Relaxed surfaces of TiWC2 (P63/mmc)

Miller indices refer to the conventional cell with roughly a = 3.0 Å, c = 20.9 Å. A slab's termination, or an adsorbate's site, needn't be the most stable one. Unless it was free, the lattice is the bulk crystal's, which may come from another functional.

A (10-10) slab (32 C, 16 Ti and 16 W atoms), relaxed in r2SCAN:
64
Lattice="2.9969 0 0 0 20.9174 0 0 0 27.7168" pbc="T T F"
W 0 3.813 7.611
W 0 6.645 7.611
C 1.498 2.513 8.187
C 1.498 7.946 8.187
C 1.498 5.229 8.351
Ti 0 1.28 9.159
Ti 0 9.179 9.159
C 1.498 0.005 9.906
C 1.498 10.454 9.906
W 1.498 3.82 10.016
W 1.498 6.639 10.016
C 0 2.521 10.835
C 0 7.938 10.835
Ti 0 11.681 10.848
Ti 0 19.696 10.848
C 0 5.229 10.887
C 1.498 12.988 11.61
C 1.498 18.388 11.61
Ti 1.498 1.265 11.717
Ti 1.498 9.194 11.717
C 1.498 15.688 11.994
C 0 10.472 12.537
W 0 14.273 12.526
W 0 17.103 12.526
C 0 20.904 12.537
W 0 3.817 12.586
W 0 6.641 12.586
C 1.498 5.229 13.411
Ti 1.498 11.721 13.42
Ti 1.498 19.655 13.42
C 1.498 2.532 13.46
C 1.498 7.927 13.46
Ti 0 1.262 14.297
Ti 0 9.196 14.297
C 0 12.991 14.256
C 0 15.688 14.306
C 0 18.386 14.256
W 1.498 14.276 15.131
W 1.498 17.1 15.131
C 1.498 0.013 15.18
W 1.498 3.814 15.191
W 1.498 6.644 15.191
C 1.498 10.445 15.18
C 0 5.229 15.723
Ti 0 11.723 16
Ti 0 19.653 16
C 0 2.529 16.107
C 0 7.929 16.107
C 1.498 15.688 16.829
Ti 1.498 1.222 16.869
Ti 1.498 9.237 16.869
C 1.498 12.98 16.881
C 1.498 18.396 16.881
W 0 14.278 17.701
W 0 17.098 17.701
C 0 10.464 17.811
C 0 20.912 17.811
Ti 1.498 11.739 18.558
Ti 1.498 19.637 18.558
C 0 15.688 19.366
C 0 12.971 19.53
C 0 18.405 19.53
W 1.498 14.272 20.106
W 1.498 17.104 20.106

A (10-12) slab (40 C, 20 Ti and 20 W atoms), relaxed in r2SCAN:
80
Lattice="2.9969 0 0 0 21.5519 0 0 0 31.6957" pbc="T T F"
W 0 6.173 7.687
C 1.498 4.709 8.103
C 1.498 7.391 8.494
W 1.498 3.034 9.384
C 0 1.601 9.668
Ti 0 8.387 9.699
W 1.498 5.755 9.997
Ti 1.498 0.17 10.315
C 0 4.179 10.533
C 1.498 9.488 10.738
C 0 20.253 10.73
C 0 6.836 11.081
Ti 1.498 18.905 11.369
W 0 2.434 11.778
C 0 17.278 11.847
Ti 0 10.441 11.918
C 1.498 0.976 12.234
Ti 1.498 7.843 12.213
W 0 5.171 12.496
W 1.498 16.095 12.586
Ti 0 21.106 12.795
C 1.498 3.604 12.971
C 1.498 11.576 12.996
C 0 8.901 13.303
C 1.498 19.672 13.28
C 1.498 6.209 13.621
C 1.498 14.244 13.744
Ti 0 18.289 13.902
W 0 12.615 14.115
W 1.498 1.822 14.246
Ti 1.498 9.919 14.447
C 1.498 16.833 14.422
Ti 0 7.242 14.739
C 0 0.375 14.766
W 1.498 4.541 15.004
W 0 15.324 14.96
Ti 1.498 20.486 15.303
C 0 2.969 15.447
C 0 10.987 15.534
C 1.498 8.276 15.848
C 0 19.052 15.848
C 0 5.565 16.162
C 0 13.582 16.249
Ti 1.498 17.617 16.393
W 0 1.227 16.735
W 1.498 12.01 16.692
C 0 16.177 16.929
Ti 0 9.309 16.956
Ti 1.498 6.632 17.249
C 1.498 21.27 17.274
W 1.498 14.73 17.45
W 0 3.936 17.581
Ti 0 19.814 17.793
C 1.498 2.308 17.952
C 1.498 10.342 18.075
C 0 7.65 18.393
C 1.498 18.431 18.415
C 1.498 4.975 18.7
C 1.498 12.947 18.724
Ti 0 16.997 18.901
W 1.498 0.456 19.11
W 0 11.38 19.2
Ti 1.498 8.708 19.483
C 1.498 15.575 19.462
Ti 0 6.11 19.778
C 0 20.825 19.849
W 0 14.117 19.918
Ti 1.498 19.198 20.326
C 0 9.715 20.614
C 1.498 7.063 20.958
C 0 17.851 20.965
C 0 12.372 21.163
Ti 1.498 16.381 21.381
W 1.498 10.796 21.699
Ti 0 8.164 21.997
C 0 14.95 22.027
W 1.498 13.517 22.312
C 1.498 9.16 23.201
C 1.498 11.842 23.592
W 0 10.378 24.009

A (10-11) slab (32 C, 16 Ti and 16 W atoms), relaxed in r2SCAN with the first 35 atoms held:
64
Lattice="2.9969 0 0 1.4984 21.0778 0 0 0 28.9058" pbc="T T F"
C 1.498 20.439 11.704
Ti 1.498 8.586 11.977
W 2.997 3.156 12.175
C 1.498 12.37 12.447
Ti 2.997 19.072 12.406
W 2.997 5.945 12.521
C 1.498 15.036 12.777
C 1.498 1.778 12.876
C 2.997 9.74 12.992
C 1.498 17.702 13.108
C 1.498 4.444 13.207
C 1.498 7.11 13.537
W 2.997 13.535 13.463
Ti 2.997 0.408 13.578
W 2.997 16.324 13.809
Ti 1.498 10.894 14.007
C 2.997 20.119 14.28
Ti 2.997 8.267 14.553
W 1.498 2.836 14.751
C 2.997 12.051 15.022
Ti 1.498 18.752 14.982
W 1.498 5.626 15.097
C 2.997 14.717 15.353
C 2.997 1.458 15.452
C 1.498 9.42 15.568
C 2.997 17.382 15.684
C 2.997 4.124 15.782
W 1.498 13.215 16.039
C 2.997 6.79 16.113
Ti 1.498 0.088 16.153
W 1.498 16.005 16.385
Ti 2.997 10.574 16.583
C 1.498 19.8 16.855
Ti 1.498 7.947 17.128
W 2.997 2.517 17.326
W 2.997 6.407 7.677
C 1.498 4.993 8.243
C 1.498 7.715 8.337
Ti 2.997 8.862 9.433
W 1.498 3.458 9.722
W 1.498 6.245 10.004
C 2.997 2.07 10.21
C 1.498 10.061 10.359
C 2.997 4.73 10.71
C 2.997 7.452 10.956
Ti 1.498 0.738 11.069
Ti 2.997 11.154 11.46
Ti 2.997 18.449 17.531
C 1.498 11.706 17.616
C 1.498 14.404 17.902
C 1.498 1.368 18.11
C 2.997 9.052 18.206
C 1.498 17.094 18.273
W 2.997 12.897 18.591
Ti 1.498 20.821 18.701
W 2.997 15.703 18.933
Ti 1.498 10.256 19.117
C 2.997 19.555 19.478
Ti 1.498 18.139 20.07
C 2.997 11.365 20.231
C 2.997 14.098 20.427
C 2.997 16.811 20.896
W 1.498 12.597 20.965
W 1.498 15.438 21.305

A (20-21) slab (64 C, 32 Ti and 32 W atoms), relaxed in r2SCAN with the first 77 atoms held:
128
Lattice="2.9969 0 0 1.4984 41.9153 0 0 0 29.6347" pbc="T T F"
Ti 2.997 19.396 11.63
Ti 1.498 8.903 11.845
C 2.997 23.201 11.866
C 2.997 25.882 12.032
C 1.498 12.709 12.082
C 1.498 41.594 12.14
C 1.498 15.39 12.248
C 2.997 28.563 12.198
W 2.997 3.495 12.377
C 1.498 18.071 12.414
Ti 2.997 32.369 12.434
W 2.997 6.301 12.551
Ti 1.498 21.877 12.65
C 2.997 10.117 12.788
Ti 2.997 40.273 12.925
W 2.997 13.934 13.024
Ti 1.498 29.781 13.141
C 1.498 2.163 13.161
W 2.997 16.739 13.198
C 1.498 4.844 13.327
C 2.997 20.556 13.435
C 1.498 33.586 13.377
C 1.498 7.525 13.494
C 1.498 36.267 13.543
Ti 1.498 11.331 13.73
W 2.997 24.372 13.672
C 1.498 38.949 13.709
W 2.997 27.178 13.846
Ti 2.997 0.839 13.945
C 2.997 30.995 14.083
Ti 1.498 19.235 14.22
W 2.997 34.811 14.319
Ti 2.997 8.743 14.436
C 1.498 23.041 14.456
W 2.997 37.617 14.494
C 1.498 25.722 14.622
C 2.997 12.548 14.672
C 2.997 41.433 14.73
C 2.997 15.229 14.838
C 1.498 28.403 14.789
W 1.498 3.334 14.967
C 2.997 17.911 15.005
Ti 1.498 32.208 15.025
W 1.498 6.14 15.141
Ti 2.997 21.716 15.241
C 1.498 9.957 15.378
Ti 1.498 40.112 15.515
W 1.498 13.773 15.615
Ti 2.997 29.62 15.731
C 2.997 2.003 15.751
W 1.498 16.579 15.789
C 2.997 4.684 15.918
C 1.498 20.395 16.025
C 2.997 33.426 15.967
C 2.997 7.365 16.084
C 2.997 36.107 16.133
Ti 2.997 11.17 16.32
W 1.498 24.212 16.262
C 2.997 38.788 16.3
W 1.498 27.017 16.436
Ti 1.498 0.678 16.536
C 1.498 30.834 16.673
Ti 2.997 19.074 16.81
W 1.498 34.65 16.91
Ti 1.498 8.582 17.026
C 2.997 22.88 17.046
W 1.498 37.456 17.084
C 2.997 25.561 17.213
C 1.498 12.388 17.262
C 1.498 41.272 17.321
C 1.498 15.069 17.429
C 2.997 28.242 17.379
W 2.997 3.174 17.557
C 1.498 17.75 17.595
Ti 2.997 32.048 17.615
Ti 1.498 21.556 17.831
C 2.997 9.796 17.968
W 2.997 6.464 7.687
C 1.498 5.087 8.34
C 1.498 7.81 8.266
W 2.997 24.658 8.707
W 2.997 27.509 8.884
C 1.498 23.322 9.211
Ti 2.997 9.023 9.29
C 1.498 26.039 9.511
C 1.498 28.772 9.549
W 1.498 3.646 9.909
W 1.498 6.446 10.019
C 1.498 10.276 10.139
Ti 2.997 22.034 10.114
C 2.997 2.291 10.482
Ti 2.997 29.938 10.604
C 2.997 4.977 10.817
C 1.498 20.692 10.777
C 2.997 7.709 10.896
W 1.498 24.529 11.1
Ti 2.997 11.435 11.172
W 1.498 27.34 11.274
Ti 1.498 1.014 11.421
C 1.498 31.188 11.429
Ti 2.997 39.966 18.078
W 2.997 13.613 18.187
Ti 1.498 29.507 18.279
C 1.498 2.075 18.41
W 2.997 16.423 18.361
C 1.498 33.247 18.577
C 2.997 20.259 18.683
C 1.498 35.955 18.697
Ti 1.498 11.031 18.844
C 1.498 38.662 18.901
Ti 2.997 0.491 19.1
Ti 1.498 18.917 19.347
C 2.997 30.662 19.314
W 2.997 34.496 19.477
W 2.997 37.315 19.645
C 2.997 12.175 19.907
C 2.997 14.912 19.952
C 2.997 41.192 19.953
C 2.997 17.629 20.249
Ti 1.498 31.897 20.161
W 1.498 13.442 20.576
Ti 1.498 39.816 20.631
W 1.498 16.293 20.754
C 2.997 33.074 21.21
C 2.997 35.808 21.234
C 2.997 38.542 21.537
W 1.498 34.343 21.868
W 1.498 37.198 22.03
